Relaxed structures: P6/mmm NdGa2(0001) on P4/mmm FePt(100)

4 cells of NdGa2(0001) on 6 of FePt(100), with [1-100] along [001]; the film is strained by +1.2% and −3.3% in the plane and +1.6% along its normal. The learned potential PET-MAD placed the film on the substrate, for up to three pairs of terminations. DFT then relaxed up to 6 Å on each side of the interface, with the rest of the substrate held and the rest of the film rigid, and the same atoms of each slab alone.

The interface (30 Fe, 24 Ga, 12 Nd and 30 Pt atoms), relaxed in r2SCAN+rVV10:
96
Lattice="0 7.4183 0 -8.1816 0 0 0 0 40.32" pbc="T T F"
Fe -5.454 0 7.442
Fe -2.727 0 7.442
Fe 0 0 7.442
Fe -5.454 3.709 7.442
Fe -2.727 3.709 7.442
Fe 0 3.709 7.442
Pt -6.818 1.855 8.806
Pt -4.091 1.855 8.806
Pt -1.364 1.855 8.806
Pt -6.818 5.564 8.806
Pt -4.091 5.564 8.806
Pt -1.364 5.564 8.806
Fe -5.454 0 10.169
Fe -2.727 0 10.169
Fe 0 0 10.169
Fe -5.454 3.709 10.169
Fe -2.727 3.709 10.169
Fe 0 3.709 10.169
Pt -6.818 1.855 11.533
Pt -4.091 1.855 11.533
Pt -1.364 1.855 11.533
Pt -6.818 5.564 11.533
Pt -4.091 5.564 11.533
Pt -1.364 5.564 11.533
Fe -5.454 0 12.896
Fe -2.727 0 12.896
Fe 0 0 12.896
Fe -5.454 3.709 12.896
Fe -2.727 3.709 12.896
Fe 0 3.709 12.896
Pt -6.818 1.855 14.26
Pt -4.091 1.855 14.26
Pt -1.364 1.855 14.26
Pt -6.818 5.564 14.26
Pt -4.091 5.564 14.26
Pt -1.364 5.564 14.26
Fe -5.454 0 15.57
Fe -2.708 0 15.646
Fe -8.174 3.709 15.587
Fe -2.74 3.709 15.601
Fe -0.019 0 15.653
Fe -5.448 3.709 15.651
Pt -4.095 1.845 16.991
Pt -6.813 1.854 16.982
Pt -1.362 1.904 17.003
Pt -1.362 5.514 17.004
Pt -6.813 5.564 16.981
Pt -4.095 5.574 16.99
Fe -5.477 0 18.294
Fe -2.562 0.001 18.43
Fe -8.007 3.71 18.376
Fe -2.925 3.71 18.398
Fe -0.136 0 18.456
Fe -5.431 3.709 18.572
Pt -6.833 1.705 19.745
Pt -6.832 5.713 19.744
Pt -4.069 1.631 19.757
Pt -1.367 2.175 19.757
Pt -1.367 5.245 19.759
Pt -4.069 5.788 19.756
Nd -1.486 0.004 21.656
Nd -7.644 3.71 21.721
Nd -3.396 3.71 21.697
Nd -5.531 7.417 21.807
Ga -7.585 1.228 24.023
Ga -3.487 1.232 24.029
Ga -5.534 4.929 24.015
Ga -1.444 4.947 24.027
Ga -5.535 2.495 24.062
Ga -1.444 2.487 24.076
Ga -7.582 6.199 24.07
Ga -3.489 6.198 24.077
Nd -5.535 0.007 26.185
Nd -1.443 0.009 26.181
Nd -7.579 3.717 26.182
Nd -3.491 3.717 26.18
Ga -7.581 1.232 28.336
Ga -3.49 1.232 28.336
Ga -5.535 2.495 28.336
Ga -1.444 2.495 28.336
Ga -5.535 4.941 28.336
Ga -1.445 4.941 28.336
Ga -7.58 6.204 28.336
Ga -3.49 6.204 28.336
Nd -5.529 0.007 30.582
Nd -1.438 0.007 30.582
Nd -7.574 3.716 30.582
Nd -3.483 3.716 30.582
Ga -7.579 1.215 32.598
Ga -3.488 1.215 32.598
Ga -5.534 2.487 32.595
Ga -1.443 2.487 32.595
Ga -5.534 4.924 32.598
Ga -1.443 4.924 32.598
Ga -7.579 6.196 32.595
Ga -3.488 6.196 32.595

The strained slab of P6/mmm NdGa2(0001) alone (24 Ga and 12 Nd atoms), relaxed in r2SCAN+rVV10:
36
Lattice="0 7.4183 0 -8.1816 0 0 0 0 24" pbc="T T F"
Nd -5.53 0.033 6.801
Nd -1.442 0.033 6.802
Nd -7.575 3.743 6.802
Nd -3.487 3.743 6.801
Ga -7.577 1.259 8.831
Ga -3.486 1.259 8.832
Ga -5.531 2.519 8.839
Ga -1.44 2.519 8.839
Ga -5.532 4.968 8.834
Ga -1.44 4.968 8.831
Ga -7.577 6.228 8.84
Ga -3.486 6.228 8.841
Nd -5.532 0.029 11.032
Nd -1.441 0.029 11.032
Nd -7.577 3.738 11.032
Nd -3.486 3.738 11.031
Ga -7.578 1.251 13.16
Ga -3.487 1.251 13.16
Ga -5.532 2.514 13.16
Ga -1.441 2.514 13.16
Ga -5.532 4.96 13.16
Ga -1.442 4.96 13.16
Ga -7.577 6.223 13.16
Ga -3.487 6.223 13.16
Nd -5.526 0.026 15.406
Nd -1.435 0.026 15.406
Nd -7.571 3.735 15.406
Nd -3.48 3.735 15.406
Ga -7.576 1.234 17.422
Ga -3.485 1.234 17.422
Ga -5.531 2.506 17.418
Ga -1.44 2.506 17.418
Ga -5.53 4.943 17.422
Ga -1.44 4.943 17.422
Ga -7.576 6.215 17.418
Ga -3.485 6.215 17.418

The interface (30 Fe, 24 Ga, 12 Nd and 30 Pt atoms), relaxed in r2SCAN+rVV10:
96
Lattice="0 7.4183 0 -8.1816 0 0 0 0 38.4" pbc="T T F"
Pt -6.818 1.855 6.713
Pt -4.091 1.855 6.713
Pt -1.364 1.855 6.713
Pt -6.818 5.564 6.713
Pt -4.091 5.564 6.713
Pt -1.364 5.564 6.713
Fe -5.454 0 8.077
Fe -2.727 0 8.077
Fe 0 0 8.077
Fe -5.454 3.709 8.077
Fe -2.727 3.709 8.077
Fe 0 3.709 8.077
Pt -6.818 1.855 9.441
Pt -4.091 1.855 9.441
Pt -1.364 1.855 9.441
Pt -6.818 5.564 9.441
Pt -4.091 5.564 9.441
Pt -1.364 5.564 9.441
Fe -5.454 0 10.804
Fe -2.727 0 10.804
Fe 0 0 10.804
Fe -5.454 3.709 10.804
Fe -2.727 3.709 10.804
Fe 0 3.709 10.804
Pt -6.818 1.855 12.168
Pt -4.091 1.855 12.168
Pt -1.364 1.855 12.168
Pt -6.818 5.564 12.168
Pt -4.091 5.564 12.168
Pt -1.364 5.564 12.168
Fe -5.454 0 13.531
Fe -2.727 0 13.531
Fe 0 0 13.531
Fe -5.454 3.709 13.531
Fe -2.727 3.709 13.531
Fe 0 3.709 13.531
Pt -4.088 1.837 14.883
Pt -6.82 1.864 14.889
Pt -1.364 1.857 14.89
Pt -6.82 5.546 14.883
Pt -4.088 5.573 14.889
Pt -1.363 5.566 14.89
Fe -5.401 3.7 16.207
Fe -2.741 3.7 16.226
Fe -0.04 3.708 16.222
Fe -8.166 7.409 16.227
Fe -5.507 7.409 16.207
Fe -2.685 7.417 16.223
Pt -4.087 1.761 17.61
Pt -1.314 1.822 17.642
Pt -6.816 1.939 17.633
Pt -6.818 5.47 17.61
Pt -1.41 5.531 17.642
Pt -4.09 5.648 17.632
Fe -5.598 0.018 18.739
Fe -5.307 3.727 18.739
Fe -2.788 3.582 18.755
Fe -8.118 7.291 18.754
Fe -2.626 0.045 18.903
Fe -0.098 3.754 18.905
Ga -4.341 1.671 20.292
Ga -6.561 5.379 20.292
Ga -0.597 1.607 20.363
Ga -2.122 5.317 20.363
Ga -6.586 2.732 20.627
Ga -4.316 6.441 20.626
Ga -2.425 2.93 21.14
Ga -0.294 6.639 21.141
Nd -6.357 0.421 22.622
Nd -4.543 4.13 22.622
Nd -2.453 0.362 22.684
Nd -0.267 4.071 22.685
Ga -4.429 1.602 24.811
Ga -0.338 1.602 24.811
Ga -6.474 2.865 24.811
Ga -2.383 2.865 24.811
Ga -6.474 5.311 24.811
Ga -2.384 5.311 24.811
Ga -4.428 6.574 24.811
Ga -0.338 6.574 24.811
Nd -6.466 0.379 27.054
Nd -2.376 0.379 27.054
Nd -4.421 4.088 27.054
Nd -0.33 4.088 27.054
Ga -4.426 1.598 29.409
Ga -0.335 1.598 29.409
Ga -6.47 2.862 29.386
Ga -2.38 2.862 29.386
Ga -6.471 5.307 29.409
Ga -2.38 5.307 29.409
Ga -4.425 6.572 29.386
Ga -0.334 6.572 29.386
Nd -6.473 0.378 31.406
Nd -2.382 0.378 31.406
Nd -4.428 4.087 31.406
Nd -0.337 4.087 31.406

The strained slab of P6/mmm NdGa2(0001) alone (24 Ga and 12 Nd atoms), relaxed in r2SCAN+rVV10:
36
Lattice="0 7.4183 0 -8.1816 0 0 0 0 24" pbc="T T F"
Ga -4.414 1.624 6.729
Ga -0.323 1.624 6.73
Ga -6.459 2.859 6.731
Ga -2.369 2.859 6.73
Ga -6.459 5.333 6.73
Ga -2.369 5.333 6.729
Ga -4.414 6.568 6.73
Ga -0.323 6.568 6.731
Nd -6.459 0.387 8.631
Nd -2.369 0.387 8.631
Nd -4.414 4.096 8.631
Nd -0.323 4.096 8.631
Ga -4.415 1.611 10.831
Ga -0.325 1.611 10.831
Ga -6.46 2.874 10.831
Ga -2.369 2.874 10.831
Ga -6.461 5.32 10.831
Ga -2.37 5.32 10.831
Ga -4.415 6.583 10.831
Ga -0.324 6.583 10.831
Nd -6.453 0.387 13.073
Nd -2.362 0.387 13.073
Nd -4.407 4.096 13.073
Nd -0.317 4.096 13.073
Ga -4.412 1.607 15.429
Ga -0.321 1.607 15.429
Ga -6.457 2.871 15.406
Ga -2.366 2.871 15.406
Ga -6.457 5.316 15.429
Ga -2.367 5.316 15.429
Ga -4.411 6.58 15.406
Ga -0.321 6.58 15.406
Nd -6.46 0.386 17.425
Nd -2.369 0.386 17.425
Nd -4.414 4.095 17.425
Nd -0.323 4.095 17.425
